Relaxed structures: Fm-3m KF(100) on Fm-3m ZrO2(110)

4 cells of KF(100) on 3 of ZrO2(110), with [001] along [001]; the film is strained by +2.1% and −3.7% in the plane and +0.6% along its normal. The learned potential PET-MAD placed the film on the substrate, for up to three pairs of terminations. DFT then relaxed up to 6 Å on each side of the interface, with the rest of the substrate held and the rest of the film rigid, and the same atoms of each slab alone.

The interface (28 F, 28 K, 66 O and 33 Zr atoms), relaxed in r2SCAN+rVV10:
155
Lattice="0 5.0807 0 -10.7778 0 0 0 0 50.4" pbc="T T F"
O -8.981 1.227 6.756
O -5.389 1.227 6.756
O -1.796 1.227 6.756
O -8.982 3.863 6.755
O -5.389 3.863 6.755
O -1.797 3.863 6.755
Zr -7.184 5.079 7.019
Zr -3.592 5.079 7.019
Zr 0.001 5.079 7.019
Zr -8.98 2.539 8.41
Zr -5.387 2.539 8.41
Zr -1.795 2.539 8.41
O -7.184 1.272 8.592
O -3.592 1.272 8.592
O 0.001 1.272 8.592
O -10.776 3.796 8.591
O -7.184 3.796 8.591
O -3.591 3.796 8.591
O -8.981 1.271 10.386
O -5.388 1.271 10.386
O -1.796 1.271 10.386
O -8.981 3.819 10.386
O -5.389 3.819 10.386
O -1.796 3.819 10.386
Zr -7.186 0 10.459
Zr -3.593 0 10.459
Zr 0 0 10.459
O -7.185 1.27 12.175
O -3.593 1.27 12.175
O 0 1.27 12.175
Zr -8.982 2.54 12.175
Zr -5.389 2.54 12.175
Zr -1.796 2.54 12.175
O -7.185 3.811 12.175
O -3.593 3.811 12.175
O 0 3.811 12.175
Zr -7.185 0 13.971
Zr -3.593 0 13.971
Zr 0 0 13.971
O -8.982 1.27 13.971
O -5.389 1.27 13.971
O -1.796 1.27 13.971
O -8.982 3.811 13.971
O -5.389 3.811 13.971
O -1.796 3.811 13.971
O -7.185 1.27 15.767
O -3.593 1.27 15.767
O 0 1.27 15.767
Zr -8.982 2.54 15.767
Zr -5.389 2.54 15.767
Zr -1.796 2.54 15.767
O -7.185 3.811 15.767
O -3.593 3.811 15.767
O 0 3.811 15.767
Zr -7.185 0 17.563
Zr -3.593 0 17.563
Zr 0 0 17.563
O -8.982 1.27 17.563
O -5.389 1.27 17.563
O -1.796 1.27 17.563
O -8.982 3.811 17.563
O -5.389 3.811 17.563
O -1.796 3.811 17.563
O -7.185 1.27 19.36
O -3.593 1.27 19.36
O 0 1.27 19.36
Zr -8.982 2.54 19.36
Zr -5.389 2.54 19.36
Zr -1.796 2.54 19.36
O -7.185 3.811 19.36
O -3.593 3.811 19.36
O 0 3.811 19.36
Zr -7.173 0.037 21.103
Zr -3.601 0.042 21.095
Zr -0.002 0.014 21.065
O -8.967 4.049 21.138
O -5.387 4.072 21.126
O -1.812 4.063 21.123
O -8.958 1.501 21.18
O -5.392 1.529 21.217
O -1.818 1.515 21.181
O -0.009 1.094 22.898
O -0.008 3.598 22.894
O -7.19 1.061 23.021
O -3.579 1.063 23.004
O -7.171 3.582 23.028
O -3.598 3.581 23.026
Zr -8.967 2.415 23.131
Zr -5.389 2.398 23.227
Zr -1.808 2.411 23.153
Zr -10.771 4.929 24.442
Zr -7.193 4.917 24.648
Zr -3.586 4.923 24.625
O -9.062 1.169 24.778
O -1.739 1.165 24.804
O -9.039 3.771 24.794
O -1.741 3.772 24.827
O -5.363 1.157 24.858
O -5.382 3.782 24.893
F -7.613 4.98 26.744
F -3.244 4.975 26.8
K -3.01 2.429 26.987
K -8.359 2.429 27.081
K -0.684 5.001 27.698
F -0.28 2.462 27.826
K -5.476 4.986 27.856
F -5.53 2.445 27.987
F -0.321 4.986 30.286
F -8.374 2.438 30.359
K -5.672 2.44 30.43
F -2.93 2.437 30.369
K -0.258 2.446 30.367
K -8.344 4.979 30.354
K -3.014 4.977 30.441
F -5.669 4.981 30.47
K -8.362 2.439 33.039
F -5.668 2.439 33.039
K -2.973 2.439 33.039
F -0.279 2.439 33.039
F -8.362 4.98 33.039
K -5.668 4.98 33.039
F -2.973 4.98 33.039
K -0.279 4.98 33.039
F -8.362 2.439 35.693
K -5.668 2.439 35.693
F -2.973 2.439 35.693
K -0.279 2.439 35.693
K -8.362 4.98 35.693
F -5.668 4.98 35.693
K -2.973 4.98 35.693
F -0.279 4.98 35.693
K -8.362 2.439 38.347
F -5.668 2.439 38.347
K -2.973 2.439 38.347
F -0.279 2.439 38.347
F -8.362 4.98 38.347
K -5.668 4.98 38.347
F -2.973 4.98 38.347
K -0.279 4.98 38.347
F -8.364 2.446 41.012
K -5.657 2.446 41.003
F -2.975 2.446 41.012
K -0.269 2.446 41.003
K -8.352 4.987 41.003
F -5.669 4.986 41.012
K -2.963 4.987 41.003
F -0.28 4.986 41.012
F -5.669 2.439 43.637
F -0.28 2.439 43.637
F -8.364 4.979 43.637
F -2.975 4.979 43.637
K -8.362 2.439 43.659
K -2.973 2.439 43.659
K -5.668 4.979 43.659
K -0.279 4.979 43.659

The strained slab of Fm-3m KF(100) alone (28 F and 28 K atoms), relaxed in r2SCAN+rVV10:
56
Lattice="0 5.0807 0 -10.7778 0 0 0 0 30.24" pbc="T T F"
K -8.345 2.436 7.154
F -5.651 2.436 7.171
K -2.956 2.436 7.154
F -0.262 2.436 7.171
F -8.345 4.976 7.171
K -5.65 4.976 7.154
F -2.956 4.976 7.171
K -0.261 4.976 7.154
F -8.345 2.436 9.807
K -5.65 2.436 9.813
F -2.956 2.436 9.807
K -0.261 2.436 9.813
K -8.344 4.976 9.813
F -5.651 4.976 9.807
K -2.955 4.976 9.813
F -0.262 4.976 9.807
K -8.344 2.436 12.466
F -5.65 2.436 12.466
K -2.955 2.436 12.466
F -0.261 2.436 12.466
F -8.344 4.976 12.466
K -5.65 4.976 12.466
F -2.955 4.976 12.466
K -0.261 4.976 12.466
F -8.344 2.436 15.12
K -5.65 2.436 15.12
F -2.955 2.436 15.12
K -0.261 2.436 15.12
K -8.344 4.976 15.12
F -5.65 4.976 15.12
K -2.955 4.976 15.12
F -0.261 4.976 15.12
K -8.344 2.436 17.774
F -5.65 2.436 17.774
K -2.955 2.436 17.774
F -0.261 2.436 17.774
F -8.344 4.976 17.774
K -5.65 4.976 17.774
F -2.955 4.976 17.774
K -0.261 4.976 17.774
F -8.346 2.442 20.439
K -5.64 2.442 20.43
F -2.957 2.442 20.439
K -0.251 2.442 20.43
K -8.334 4.983 20.43
F -5.651 4.982 20.439
K -2.945 4.983 20.43
F -0.263 4.982 20.439
K -8.344 2.435 23.086
F -5.651 2.435 23.064
K -2.956 2.435 23.086
F -0.262 2.435 23.064
F -8.346 4.975 23.064
K -5.65 4.975 23.086
F -2.957 4.975 23.064
K -0.261 4.975 23.086
